Relaxed structures from a DFT study of SH on Se's site in free-standing monolayer 2H-MoSe2

They can include metastable forms and reference structures, such as a clean host or a free molecule. Learned potentials proposed many of the starting structures, and made any amorphous part.

A slab (HMo36SSe71, charge -2, net moment 1 μB), relaxed in r2SCAN+rVV10:
109
Lattice="19.822 0 0 -9.911 17.1663 0 0 0 19" pbc="T T F"
Se -0.111 1.969 7.745
Se 3.297 1.928 7.918
Se 6.625 1.889 7.892
Se 9.913 1.902 7.911
Se 13.201 1.907 7.904
Se 16.477 1.916 7.885
Se -1.674 4.803 7.886
Se 1.658 4.78 7.893
Se 4.958 4.768 7.908
Se 8.258 4.763 7.916
Se 11.555 4.772 7.914
Se 14.853 4.78 7.904
Se -3.306 7.645 7.905
Se 0.004 7.637 7.902
Se 3.307 7.639 7.9
Se 6.607 7.631 7.916
Se 9.907 7.636 7.915
Se 13.211 7.639 7.914
Se -4.945 10.494 7.91
Se -1.639 10.49 7.908
Se 1.659 10.492 7.911
Se 4.959 10.492 7.913
Se 8.262 10.497 7.916
Se 11.571 10.499 7.916
Se -6.575 13.347 7.892
Se -3.279 13.341 7.911
Se 0.015 13.346 7.907
Se 3.308 13.349 7.911
Se 6.603 13.35 7.901
Se 9.915 13.359 7.91
Se -8.274 16.208 7.916
Se -4.899 16.183 7.858
Se -1.629 16.202 7.911
Se 1.661 16.207 7.908
Se 4.953 16.211 7.902
Se 8.253 16.209 7.892
Mo 16.513 0.013 9.546
Mo -0.082 0.173 9.527
H 1.545 1.021 9.502
Mo 1.452 2.848 9.527
Mo 18.146 2.876 9.524
Mo -0.009 5.727 9.546
Mo -6.48 17.095 9.547
Mo 13.216 0.002 9.562
Mo 8.259 2.843 9.567
Mo 5.02 2.863 9.558
Mo 11.561 2.859 9.567
Mo 14.847 2.867 9.556
Mo -3.315 5.739 9.556
Mo 3.319 5.747 9.559
Mo 6.609 5.72 9.567
Mo 9.906 5.727 9.569
Mo 13.209 5.728 9.565
Mo -4.95 8.59 9.566
Mo -1.648 8.585 9.562
Mo 1.659 8.583 9.563
Mo 4.947 8.586 9.568
Mo 8.259 8.587 9.57
Mo 11.56 8.59 9.569
Mo -3.287 11.436 9.567
Mo 0.01 11.446 9.567
Mo 3.308 11.445 9.568
Mo 9.918 11.45 9.567
Mo -6.586 11.456 9.567
Mo 6.603 11.456 9.568
Mo -8.217 14.253 9.559
Mo -4.928 14.302 9.562
Mo -1.627 14.294 9.566
Mo 1.658 14.301 9.567
Mo 4.96 14.304 9.563
Mo 8.245 14.294 9.559
Mo -3.287 17.15 9.562
Mo 0.016 17.161 9.567
S -0.12 1.974 11.115
Se 3.265 1.928 11.167
Se 6.616 1.888 11.233
Se 9.913 1.902 11.224
Se 13.212 1.908 11.22
Se 16.509 1.92 11.199
Se -1.662 4.774 11.198
Se 1.643 4.751 11.196
Se 4.949 4.762 11.216
Se 8.256 4.761 11.221
Se 11.559 4.771 11.221
Se 14.863 4.774 11.214
Se -3.3 7.635 11.219
Se 0.003 7.62 11.213
Se 3.301 7.631 11.227
Se 6.605 7.629 11.222
Se 9.907 7.635 11.225
Se 13.214 7.637 11.221
Se -4.945 10.494 11.224
Se -1.638 10.485 11.223
Se 1.658 10.487 11.221
Se 4.958 10.493 11.224
Se 8.262 10.5 11.222
Se 11.572 10.503 11.221
Se -3.283 13.344 11.219
Se 0.015 13.346 11.227
Se -6.579 13.356 11.234
Se 3.311 13.352 11.222
Se 6.607 13.36 11.226
Se 9.916 13.369 11.214
Se -8.291 16.236 11.168
Se -1.633 16.204 11.219
Se 1.665 16.209 11.223
Se 4.968 16.22 11.212
Se 8.271 16.237 11.197
Se -4.913 16.191 11.255

A slab (HMo36SSe71, charge -2, net moment 3 μB), relaxed in r2SCAN+rVV10:
109
Lattice="19.822 0 0 -9.911 17.1663 0 0 0 19" pbc="T T F"
Se -0.057 1.94 7.77
Se 3.308 1.887 7.847
Se 16.491 1.912 7.84
Se -1.669 4.79 7.84
Se 1.643 4.781 7.825
Se -8.239 16.22 7.847
Se -4.882 16.171 7.784
Se 8.244 16.215 7.824
Se 6.606 1.895 7.866
Se 9.908 1.906 7.862
Se 13.202 1.909 7.861
Se 4.947 4.759 7.858
Se 8.249 4.765 7.867
Se 11.552 4.772 7.864
Se 14.853 4.777 7.857
Se -3.311 7.64 7.861
Se -0.001 7.636 7.854
Se 3.303 7.625 7.864
Se 6.604 7.627 7.867
Se 9.906 7.633 7.87
Se 13.206 7.638 7.864
Se -4.955 10.494 7.861
Se -1.646 10.49 7.86
Se 1.659 10.487 7.863
Se 4.959 10.489 7.865
Se 8.26 10.495 7.866
Se 11.561 10.501 7.867
Se -3.284 13.337 7.863
Se 0.015 13.343 7.863
Se 3.31 13.348 7.863
Se -6.597 13.359 7.866
Se 6.611 13.354 7.864
Se 9.915 13.364 7.858
Se -1.63 16.203 7.863
Se 1.656 16.208 7.86
Se 4.95 16.211 7.854
Mo 9.922 0 9.517
Mo 16.514 0.005 9.499
Mo 19.767 0.025 9.484
H 1.524 1.029 9.461
Mo 1.603 2.896 9.484
Mo 4.951 2.857 9.509
Mo 8.26 2.856 9.517
Mo 11.553 2.864 9.517
Mo 14.859 2.867 9.507
Mo 18.147 2.875 9.478
Mo -0.007 5.723 9.499
Mo 3.286 5.704 9.51
Mo 6.594 5.717 9.518
Mo 9.902 5.719 9.52
Mo 13.205 5.728 9.516
Mo 16.51 5.725 9.507
Mo -1.647 8.586 9.513
Mo 1.648 8.58 9.514
Mo 4.956 8.583 9.519
Mo 8.253 8.587 9.521
Mo 11.561 8.593 9.52
Mo 14.859 8.59 9.517
Mo -6.602 11.446 9.517
Mo -3.297 11.435 9.517
Mo 0.007 11.434 9.517
Mo 3.308 11.442 9.519
Mo 6.608 11.445 9.519
Mo 9.909 11.458 9.517
Mo -8.258 14.312 9.509
Mo -4.922 14.322 9.512
Mo -1.635 14.296 9.516
Mo 1.664 14.304 9.517
Mo 4.957 14.311 9.514
Mo 8.265 14.33 9.51
Mo -6.444 17.072 9.499
Mo -3.301 17.13 9.512
Mo 3.304 17.162 9.513
S -0.067 1.946 10.995
Se 3.281 1.884 11.146
Se -8.25 16.244 11.146
Se 6.597 1.893 11.16
Se 9.908 1.905 11.173
Se 13.213 1.909 11.165
Se 16.52 1.915 11.15
Se -1.658 4.763 11.15
Se 1.63 4.757 11.172
Se 4.938 4.753 11.167
Se 8.247 4.763 11.171
Se 11.556 4.77 11.172
Se 14.862 4.771 11.164
Se -3.306 7.631 11.165
Se -0.002 7.62 11.164
Se 3.298 7.617 11.166
Se 6.601 7.624 11.173
Se 9.907 7.632 11.172
Se 13.21 7.635 11.172
Se -4.955 10.494 11.173
Se -1.646 10.485 11.172
Se 1.657 10.483 11.172
Se 4.958 10.489 11.173
Se 8.261 10.499 11.173
Se 11.561 10.505 11.171
Se -3.288 13.341 11.168
Se 0.014 13.344 11.172
Se -6.6 13.368 11.16
Se 3.313 13.351 11.172
Se 6.615 13.363 11.166
Se 9.916 13.375 11.167
Se -4.894 16.178 11.23
Se -1.634 16.205 11.168
Se 1.66 16.211 11.172
Se 4.963 16.219 11.164
Se 8.258 16.238 11.173

A slab (HMo36SSe71, charge -2, net moment 1 μB), relaxed in HSE06:
109
Lattice="19.6876 0 0 -9.8438 17.05 0 0 0 19" pbc="T T F"
Se 0.033 1.875 7.836
Se 1.652 4.84 7.78
Se 8.12 16.041 7.78
Se -4.865 16.07 7.802
Se 3.271 1.915 7.883
Se 6.56 1.892 7.872
Se 9.846 1.892 7.87
Se 13.129 1.887 7.869
Se 16.416 1.869 7.861
Se -1.614 4.74 7.861
Se 4.923 4.749 7.866
Se 8.205 4.734 7.875
Se 11.493 4.731 7.873
Se 14.784 4.725 7.869
Se -3.273 7.578 7.869
Se 0.001 7.617 7.858
Se 3.286 7.607 7.869
Se 6.565 7.583 7.87
Se 9.849 7.574 7.873
Se 13.133 7.573 7.873
Se -4.918 10.418 7.87
Se -1.64 10.431 7.865
Se 1.637 10.436 7.864
Se 4.915 10.423 7.867
Se 8.2 10.415 7.87
Se 11.487 10.419 7.875
Se 6.54 13.242 7.869
Se -6.561 13.264 7.872
Se -3.274 13.255 7.869
Se -0.003 13.263 7.866
Se 3.265 13.256 7.864
Se 9.834 13.253 7.866
Se -8.225 16.1 7.882
Se -1.632 16.1 7.87
Se 1.631 16.097 7.865
Se 4.889 16.083 7.858
H 1.985 0.745 9.489
Mo -1.611 2.824 9.484
Mo 8.206 2.835 9.519
Mo 11.488 2.836 9.519
Mo 14.774 2.828 9.511
Mo 4.933 2.863 9.511
Mo 1.6 3.058 9.487
Mo -3.266 5.683 9.511
Mo 0.051 5.731 9.501
Mo 3.271 5.711 9.51
Mo 6.563 5.692 9.518
Mo 9.85 5.68 9.521
Mo 13.139 5.675 9.518
Mo -4.915 8.524 9.519
Mo -1.64 8.545 9.515
Mo 4.927 8.54 9.519
Mo 8.206 8.523 9.521
Mo 11.49 8.521 9.521
Mo 1.637 8.555 9.515
Mo -6.555 11.367 9.519
Mo -3.277 11.365 9.519
Mo -0.002 11.376 9.519
Mo 3.274 11.371 9.519
Mo 6.552 11.355 9.519
Mo 9.836 11.362 9.518
Mo -4.904 14.215 9.515
Mo -1.636 14.205 9.519
Mo 1.632 14.206 9.519
Mo 4.895 14.196 9.515
Mo 8.175 14.203 9.51
Mo 11.472 14.188 9.511
Mo -6.43 16.973 9.502
Mo -3.278 17.031 9.515
Mo 0.004 17.047 9.519
Mo 3.265 17.039 9.515
Mo 6.547 16.983 9.501
Mo 9.639 16.977 9.487
S 0.034 1.875 10.926
Se 3.247 1.915 11.117
Se 16.442 1.871 11.139
Se -1.603 4.716 11.138
Se -8.237 16.12 11.119
Se 6.551 1.891 11.159
Se 9.846 1.892 11.168
Se 13.138 1.887 11.162
Se 4.914 4.745 11.16
Se 8.202 4.733 11.164
Se 11.495 4.73 11.166
Se 14.792 4.721 11.157
Se 1.64 4.817 11.219
Se -3.269 7.57 11.162
Se 0.001 7.603 11.163
Se 3.282 7.599 11.161
Se 6.563 7.581 11.169
Se 9.849 7.574 11.169
Se 13.135 7.571 11.166
Se -4.918 10.418 11.168
Se -1.64 10.427 11.17
Se 1.636 10.432 11.171
Se 4.915 10.423 11.172
Se 8.201 10.418 11.169
Se 11.487 10.422 11.164
Se -6.565 13.272 11.158
Se -3.277 13.257 11.166
Se -0.003 13.263 11.172
Se 3.269 13.259 11.171
Se 6.545 13.25 11.161
Se 9.832 13.263 11.16
Se -4.877 16.077 11.22
Se -1.635 16.101 11.166
Se 1.635 16.098 11.17
Se 4.901 16.09 11.162
Se 8.134 16.063 11.218

A slab (HMo36SSe71, charge +1), relaxed in HSE06:
109
Lattice="19.6876 0 0 -9.8438 17.05 0 0 0 19" pbc="T T F"
Se -0.032 1.912 7.808
Se 3.312 1.914 7.852
Se 6.57 1.9 7.882
Se 9.845 1.899 7.888
Se 13.12 1.899 7.888
Se 16.391 1.899 7.872
Se -1.653 4.746 7.871
Se 1.636 4.736 7.867
Se 4.925 4.747 7.879
Se 8.204 4.741 7.887
Se 11.481 4.74 7.889
Se 14.758 4.74 7.886
Se -3.289 7.58 7.887
Se -0.006 7.58 7.883
Se 3.275 7.578 7.886
Se 6.559 7.584 7.885
Se 9.84 7.58 7.887
Se 13.12 7.579 7.889
Se -4.926 10.417 7.888
Se -1.647 10.42 7.89
Se 1.635 10.422 7.89
Se 4.917 10.423 7.889
Se 8.197 10.42 7.886
Se 11.48 10.417 7.888
Se -6.564 13.252 7.883
Se -3.286 13.262 7.89
Se -0.005 13.264 7.891
Se 3.277 13.265 7.891
Se 6.56 13.266 7.889
Se 9.836 13.253 7.881
Se -8.206 16.066 7.853
Se -4.92 16.102 7.873
Se -1.643 16.106 7.889
Se 1.638 16.107 7.892
Se 4.917 16.107 7.886
Se 8.2 16.106 7.869
Mo -0.007 0.025 9.509
Mo 3.284 -0.001 9.521
Mo 6.552 0.006 9.534
Mo 9.84 0.007 9.541
Mo 13.125 0.007 9.54
Mo 16.413 0.008 9.527
H 1.646 0.944 9.484
Mo -1.636 2.839 9.509
Mo 1.615 2.835 9.508
Mo 8.203 2.846 9.538
Mo 11.483 2.846 9.541
Mo 14.765 2.845 9.536
Mo 4.927 2.852 9.529
Mo -0.004 5.673 9.524
Mo 3.272 5.672 9.53
Mo 6.559 5.689 9.535
Mo 9.841 5.687 9.539
Mo 13.122 5.685 9.54
Mo 16.403 5.682 9.535
Mo -1.647 8.521 9.538
Mo 1.634 8.522 9.536
Mo 4.917 8.524 9.537
Mo 8.199 8.527 9.538
Mo 11.479 8.525 9.54
Mo 14.761 8.524 9.541
Mo -3.289 11.367 9.54
Mo -0.006 11.368 9.541
Mo 3.276 11.369 9.54
Mo 6.561 11.371 9.538
Mo 9.837 11.367 9.537
Mo 13.121 11.365 9.539
Mo -4.933 14.215 9.535
Mo -1.648 14.212 9.54
Mo 1.636 14.212 9.542
Mo 4.921 14.215 9.539
Mo 8.208 14.221 9.533
Mo 11.478 14.199 9.531
S -0.035 1.915 11.018
Se 3.287 1.913 11.187
Se 6.561 1.901 11.186
Se 9.842 1.9 11.192
Se 13.126 1.9 11.191
Se 16.419 1.902 11.177
Se -1.64 4.722 11.175
Se 1.627 4.714 11.177
Se 4.919 4.742 11.184
Se 8.2 4.741 11.188
Se 11.481 4.74 11.192
Se 14.764 4.737 11.189
Se -3.285 7.574 11.19
Se -0.005 7.567 11.183
Se 3.274 7.57 11.183
Se 6.558 7.581 11.189
Se 9.839 7.581 11.191
Se 13.12 7.578 11.192
Se -4.927 10.418 11.192
Se -1.647 10.417 11.19
Se 1.635 10.417 11.189
Se 4.918 10.421 11.188
Se 8.198 10.421 11.19
Se 11.478 10.419 11.19
Se -6.569 13.259 11.187
Se -3.29 13.265 11.188
Se -0.006 13.264 11.191
Se 3.279 13.265 11.19
Se 6.565 13.271 11.186
Se 9.838 13.26 11.187
Se -8.216 16.089 11.188
Se -4.932 16.109 11.187
Se -1.649 16.109 11.188
Se 1.639 16.108 11.191
Se 4.929 16.112 11.185
Se 8.216 16.126 11.179

A slab (HMo36SSe71, net moment 1 μB), relaxed in HSE06:
109
Lattice="19.6876 0 0 -9.8438 17.05 0 0 0 19" pbc="T T F"
Se 0.011 1.872 7.808
Se 3.366 1.943 7.815
Se -1.631 4.721 7.849
Se 1.655 4.734 7.839
Se -4.911 16.11 7.845
Se 8.122 16.053 7.797
Se 6.599 1.903 7.863
Se 9.86 1.896 7.868
Se 13.129 1.89 7.864
Se 16.405 1.878 7.852
Se 8.223 4.746 7.869
Se 11.497 4.739 7.87
Se 14.774 4.731 7.864
Se 4.95 4.76 7.861
Se -3.278 7.572 7.865
Se 0.002 7.57 7.862
Se 3.284 7.574 7.865
Se 6.574 7.588 7.869
Se 9.855 7.585 7.871
Se 13.132 7.58 7.869
Se -4.924 10.422 7.869
Se -1.646 10.415 7.867
Se 1.633 10.411 7.867
Se 4.913 10.41 7.868
Se 8.203 10.421 7.869
Se 11.486 10.427 7.872
Se 3.264 13.248 7.865
Se 6.538 13.24 7.866
Se -6.571 13.274 7.866
Se -3.288 13.264 7.869
Se -0.009 13.255 7.867
Se 9.832 13.265 7.866
Se -8.217 16.115 7.861
Se -1.639 16.103 7.866
Se 1.629 16.095 7.866
Se 4.889 16.086 7.86
Mo 6.566 0.005 9.513
Mo 9.843 0 9.518
Mo 3.334 0.055 9.498
H 1.775 1.005 9.468
Mo -1.62 2.816 9.483
Mo 1.691 2.843 9.484
Mo 8.226 2.849 9.518
Mo 11.498 2.843 9.518
Mo 14.776 2.832 9.51
Mo 4.965 2.867 9.509
Mo -3.266 5.671 9.51
Mo 0.014 5.661 9.501
Mo 3.287 5.676 9.51
Mo 6.582 5.697 9.518
Mo 9.859 5.69 9.521
Mo 13.138 5.684 9.518
Mo -4.916 8.524 9.518
Mo -1.64 8.516 9.514
Mo 1.64 8.515 9.514
Mo 4.922 8.519 9.519
Mo 8.212 8.531 9.521
Mo 11.493 8.531 9.521
Mo -6.561 11.378 9.518
Mo -3.286 11.366 9.518
Mo -0.007 11.36 9.518
Mo 3.271 11.356 9.518
Mo 6.552 11.353 9.519
Mo 9.838 11.374 9.518
Mo -4.929 14.229 9.513
Mo -1.645 14.209 9.517
Mo 1.629 14.201 9.518
Mo 4.9 14.195 9.515
Mo 8.172 14.204 9.51
Mo 11.471 14.214 9.51
Mo 3.267 17.044 9.515
Mo 6.54 17.024 9.501
Mo 9.679 16.983 9.488
S 0.008 1.875 10.962
Se 16.432 1.88 11.145
Se -1.62 4.697 11.148
Se -8.228 16.139 11.135
Se 3.338 1.94 11.179
Se 6.589 1.902 11.165
Se 9.86 1.896 11.169
Se 13.138 1.89 11.165
Se 1.643 4.711 11.159
Se 8.22 4.744 11.17
Se 11.5 4.738 11.169
Se 14.783 4.726 11.161
Se 4.941 4.755 11.164
Se -3.274 7.564 11.164
Se 0.001 7.556 11.158
Se 3.279 7.566 11.164
Se 6.571 7.586 11.171
Se 9.855 7.585 11.171
Se 13.135 7.578 11.169
Se -4.923 10.422 11.168
Se -1.646 10.411 11.166
Se 1.632 10.407 11.167
Se 4.912 10.41 11.17
Se 8.203 10.424 11.171
Se 11.486 10.431 11.167
Se 6.543 13.248 11.164
Se -6.574 13.282 11.163
Se -3.291 13.267 11.163
Se -0.01 13.255 11.168
Se 3.267 13.251 11.169
Se 9.832 13.275 11.16
Se -4.923 16.118 11.171
Se -1.643 16.104 11.166
Se 1.632 16.097 11.168
Se 4.901 16.094 11.161
Se 8.136 16.075 11.203

A slab (HMo36SSe71, net moment 1 μB), relaxed in HSE06:
109
Lattice="19.6876 0 0 -9.8438 17.05 0 0 0 19" pbc="T T F"
Se -0.08 1.941 7.777
Se 1.629 4.736 7.845
Se -4.834 16.052 7.812
Se 8.197 16.113 7.845
Se 3.277 1.874 7.868
Se 6.565 1.879 7.876
Se 9.842 1.891 7.876
Se 13.11 1.897 7.872
Se 16.367 1.902 7.853
Se 4.914 4.722 7.871
Se 8.195 4.732 7.879
Se 11.472 4.74 7.877
Se 14.746 4.747 7.869
Se -1.667 4.766 7.852
Se -3.291 7.59 7.872
Se 0 7.58 7.868
Se 3.282 7.567 7.877
Se 6.561 7.574 7.878
Se 9.838 7.581 7.879
Se 13.115 7.586 7.877
Se -4.92 10.423 7.876
Se -1.629 10.412 7.874
Se 1.652 10.412 7.876
Se 4.93 10.415 7.879
Se 8.206 10.423 7.878
Se 11.484 10.429 7.88
Se -3.253 13.239 7.875
Se 0.02 13.249 7.875
Se -6.548 13.266 7.876
Se 3.293 13.255 7.876
Se 6.573 13.266 7.877
Se 9.852 13.275 7.872
Se -8.188 16.116 7.868
Se -1.607 16.089 7.875
Se 1.653 16.096 7.875
Se 4.92 16.102 7.868
Mo 13.13 0.002 9.523
Mo 16.406 0.01 9.508
Mo 19.635 0.081 9.492
H 1.53 1.011 9.466
Mo 1.544 2.847 9.491
Mo 4.921 2.83 9.517
Mo 8.2 2.832 9.526
Mo 11.476 2.844 9.526
Mo 14.749 2.85 9.517
Mo 18.016 2.86 9.487
Mo -0.008 5.679 9.508
Mo 3.263 5.66 9.518
Mo 6.551 5.678 9.526
Mo 9.834 5.686 9.528
Mo 13.113 5.69 9.525
Mo 16.39 5.694 9.517
Mo -1.64 8.52 9.523
Mo 1.642 8.516 9.524
Mo 4.923 8.517 9.527
Mo 8.2 8.527 9.529
Mo 11.478 8.532 9.528
Mo 14.759 8.531 9.526
Mo -6.556 11.374 9.526
Mo -3.268 11.352 9.526
Mo 0.013 11.357 9.527
Mo 3.291 11.361 9.528
Mo 6.57 11.37 9.528
Mo 9.843 11.38 9.526
Mo -8.194 14.214 9.517
Mo -4.885 14.2 9.522
Mo -1.615 14.193 9.526
Mo 1.656 14.202 9.527
Mo 4.93 14.212 9.524
Mo 8.215 14.235 9.519
Mo -6.395 16.954 9.509
Mo -3.256 17.022 9.521
Mo 0.02 17.045 9.526
S -0.089 1.946 11.01
Se 3.25 1.874 11.142
Se -8.201 16.14 11.142
Se 6.555 1.879 11.168
Se 9.842 1.891 11.177
Se 13.12 1.898 11.173
Se 16.397 1.907 11.157
Se -1.656 4.738 11.156
Se 1.615 4.71 11.169
Se 4.906 4.716 11.17
Se 8.192 4.73 11.175
Se 11.475 4.739 11.177
Se 14.755 4.742 11.171
Se -3.287 7.581 11.173
Se -0.001 7.564 11.169
Se 3.277 7.558 11.17
Se 6.559 7.571 11.178
Se 9.838 7.581 11.179
Se 13.118 7.584 11.177
Se -4.92 10.423 11.177
Se -1.629 10.408 11.177
Se 1.651 10.408 11.177
Se 4.93 10.415 11.177
Se 8.207 10.426 11.178
Se 11.484 10.432 11.175
Se -3.257 13.242 11.175
Se 0.019 13.25 11.179
Se -6.553 13.275 11.168
Se 3.296 13.258 11.177
Se 6.578 13.274 11.171
Se 9.854 13.285 11.171
Se -4.846 16.059 11.223
Se -1.612 16.091 11.175
Se 1.657 16.098 11.177
Se 4.933 16.111 11.169
Se 8.213 16.138 11.169

A slab (HMo36SSe71, charge -1, net moment 2 μB), relaxed in HSE06:
109
Lattice="19.6876 0 0 -9.8438 17.05 0 0 0 19" pbc="T T F"
Se -0.014 1.914 7.798
Se 16.399 1.896 7.846
Se -1.643 4.755 7.846
Se 1.635 4.815 7.797
Se -8.199 16.076 7.845
Se -4.861 16.064 7.805
Se 8.168 16.086 7.805
Se 3.25 1.884 7.872
Se 6.55 1.89 7.865
Se 9.838 1.896 7.864
Se 13.119 1.898 7.86
Se 4.908 4.737 7.862
Se 8.191 4.734 7.869
Se 11.477 4.738 7.865
Se 14.762 4.74 7.86
Se -3.284 7.587 7.86
Se -0.005 7.608 7.855
Se 3.283 7.6 7.862
Se 6.557 7.58 7.865
Se 9.838 7.578 7.867
Se 13.12 7.58 7.865
Se -4.92 10.419 7.863
Se -1.636 10.428 7.859
Se 1.643 10.433 7.86
Se 4.921 10.428 7.863
Se 8.198 10.419 7.865
Se 11.482 10.421 7.867
Se -6.553 13.256 7.863
Se -3.265 13.25 7.862
Se 0.008 13.264 7.861
Se 3.281 13.265 7.86
Se 6.557 13.26 7.861
Se 9.838 13.259 7.861
Se -1.625 16.1 7.863
Se 1.642 16.104 7.86
Se 4.911 16.103 7.855
Mo 9.853 0.001 9.513
Mo 13.122 0.004 9.509
H 1.433 0.792 9.461
Mo -1.641 2.85 9.476
Mo 4.913 2.846 9.506
Mo 8.195 2.836 9.513
Mo 11.48 2.844 9.513
Mo 14.764 2.842 9.504
Mo 1.596 2.998 9.484
Mo -3.281 5.691 9.504
Mo 0.004 5.713 9.495
Mo 3.262 5.705 9.506
Mo 6.548 5.687 9.513
Mo 9.837 5.683 9.515
Mo 13.121 5.684 9.512
Mo -4.924 8.526 9.513
Mo -1.644 8.539 9.509
Mo 1.639 8.544 9.51
Mo 4.922 8.539 9.514
Mo 8.198 8.526 9.516
Mo 11.48 8.525 9.515
Mo -6.557 11.365 9.513
Mo -3.274 11.362 9.513
Mo 0.004 11.374 9.513
Mo 3.282 11.375 9.513
Mo 6.559 11.37 9.513
Mo 9.836 11.367 9.513
Mo -4.897 14.205 9.508
Mo -1.628 14.204 9.512
Mo 1.644 14.212 9.512
Mo 4.918 14.212 9.509
Mo 8.193 14.222 9.505
Mo 11.485 14.19 9.504
Mo -6.437 16.957 9.496
Mo -3.274 17.03 9.509
Mo 6.562 17.045 9.495
Mo 9.756 17.028 9.479
S -0.022 1.918 10.961
Se 3.226 1.882 11.117
Se 16.426 1.899 11.139
Se -1.632 4.73 11.138
Se -8.212 16.1 11.14
Se 6.542 1.889 11.155
Se 9.839 1.896 11.162
Se 13.128 1.898 11.158
Se 4.9 4.732 11.155
Se 8.189 4.733 11.16
Se 11.48 4.737 11.162
Se 14.77 4.735 11.154
Se 1.623 4.793 11.193
Se -3.28 7.578 11.158
Se -0.006 7.594 11.155
Se 3.278 7.593 11.158
Se 6.554 7.578 11.164
Se 9.838 7.578 11.165
Se 13.123 7.578 11.162
Se -4.92 10.419 11.163
Se -1.636 10.424 11.164
Se 1.642 10.43 11.164
Se 4.921 10.429 11.165
Se 8.199 10.422 11.164
Se 11.482 10.424 11.161
Se -6.557 13.264 11.155
Se -3.268 13.253 11.161
Se 0.008 13.264 11.165
Se 3.284 13.268 11.163
Se 6.562 13.269 11.158
Se 9.839 13.27 11.154
Se -4.873 16.071 11.203
Se -1.629 16.101 11.16
Se 1.646 16.106 11.163
Se 4.924 16.111 11.153
Se 8.182 16.108 11.182

A slab (HMo36SSe71, charge -1, net moment 2 μB), relaxed in HSE06:
109
Lattice="19.6876 0 0 -9.8438 17.05 0 0 0 19" pbc="T T F"
Se -0.007 1.909 7.801
Se 16.404 1.892 7.847
Se -1.638 4.752 7.847
Se 1.64 4.814 7.797
Se -8.196 16.069 7.845
Se -4.859 16.062 7.807
Se 8.173 16.082 7.807
Se 3.254 1.881 7.873
Se 6.554 1.886 7.865
Se 9.843 1.893 7.865
Se 13.124 1.894 7.861
Se 4.912 4.734 7.863
Se 8.196 4.731 7.87
Se 11.482 4.735 7.866
Se 14.767 4.737 7.861
Se -3.28 7.583 7.861
Se -0.001 7.606 7.856
Se 3.288 7.598 7.863
Se 6.562 7.577 7.866
Se 9.843 7.574 7.868
Se 13.125 7.576 7.866
Se -4.915 10.415 7.865
Se -1.632 10.425 7.861
Se 1.648 10.431 7.861
Se 4.926 10.425 7.864
Se 8.203 10.415 7.866
Se 11.487 10.417 7.868
Se -3.261 13.247 7.863
Se -6.548 13.252 7.864
Se 0.012 13.261 7.862
Se 3.285 13.262 7.862
Se 6.561 13.257 7.863
Se 9.842 13.255 7.863
Se -1.621 16.097 7.864
Se 1.646 16.101 7.862
Se 4.916 16.1 7.857
Mo 13.126 0 9.51
H 1.443 0.777 9.462
Mo -1.635 2.846 9.478
Mo 4.918 2.843 9.507
Mo 8.199 2.832 9.514
Mo 11.485 2.84 9.514
Mo 14.77 2.838 9.505
Mo 1.601 2.999 9.485
Mo -3.276 5.687 9.505
Mo 0.009 5.71 9.496
Mo 3.266 5.703 9.506
Mo 6.553 5.684 9.514
Mo 9.841 5.68 9.516
Mo 13.126 5.681 9.513
Mo -4.919 8.522 9.514
Mo -1.64 8.537 9.51
Mo 1.643 8.542 9.511
Mo 4.927 8.536 9.515
Mo 8.202 8.522 9.517
Mo 11.485 8.522 9.516
Mo -6.553 11.361 9.514
Mo -3.27 11.359 9.514
Mo 0.008 11.371 9.514
Mo 3.286 11.373 9.515
Mo 6.564 11.366 9.515
Mo 9.84 11.363 9.514
Mo -4.893 14.202 9.509
Mo -1.624 14.201 9.513
Mo 1.649 14.209 9.514
Mo 4.922 14.209 9.511
Mo 8.197 14.218 9.506
Mo 11.489 14.185 9.506
Mo -6.437 16.954 9.497
Mo -3.271 17.027 9.509
Mo 0.013 17.047 9.514
Mo 6.567 17.041 9.496
Mo 9.762 17.022 9.481
S -0.014 1.914 10.961
Se 3.23 1.879 11.117
Se 16.432 1.895 11.14
Se -1.626 4.727 11.139
Se -8.208 16.093 11.143
Se 6.546 1.885 11.155
Se 9.843 1.892 11.163
Se 13.133 1.895 11.159
Se 4.904 4.73 11.155
Se 8.194 4.729 11.161
Se 11.485 4.733 11.163
Se 14.776 4.732 11.155
Se 1.628 4.793 11.195
Se -3.275 7.575 11.159
Se -0.001 7.592 11.156
Se 3.283 7.591 11.159
Se 6.559 7.575 11.165
Se 9.843 7.574 11.165
Se 13.128 7.574 11.163
Se -4.915 10.415 11.164
Se -1.632 10.421 11.165
Se 1.647 10.427 11.165
Se 4.925 10.426 11.166
Se 8.203 10.418 11.166
Se 11.487 10.42 11.162
Se -6.552 13.26 11.156
Se -3.264 13.25 11.162
Se 0.012 13.261 11.166
Se 3.288 13.265 11.165
Se 6.566 13.265 11.159
Se 9.843 13.265 11.155
Se -4.871 16.069 11.203
Se -1.625 16.098 11.161
Se 1.65 16.103 11.164
Se 4.928 16.107 11.155
Se 8.187 16.104 11.184
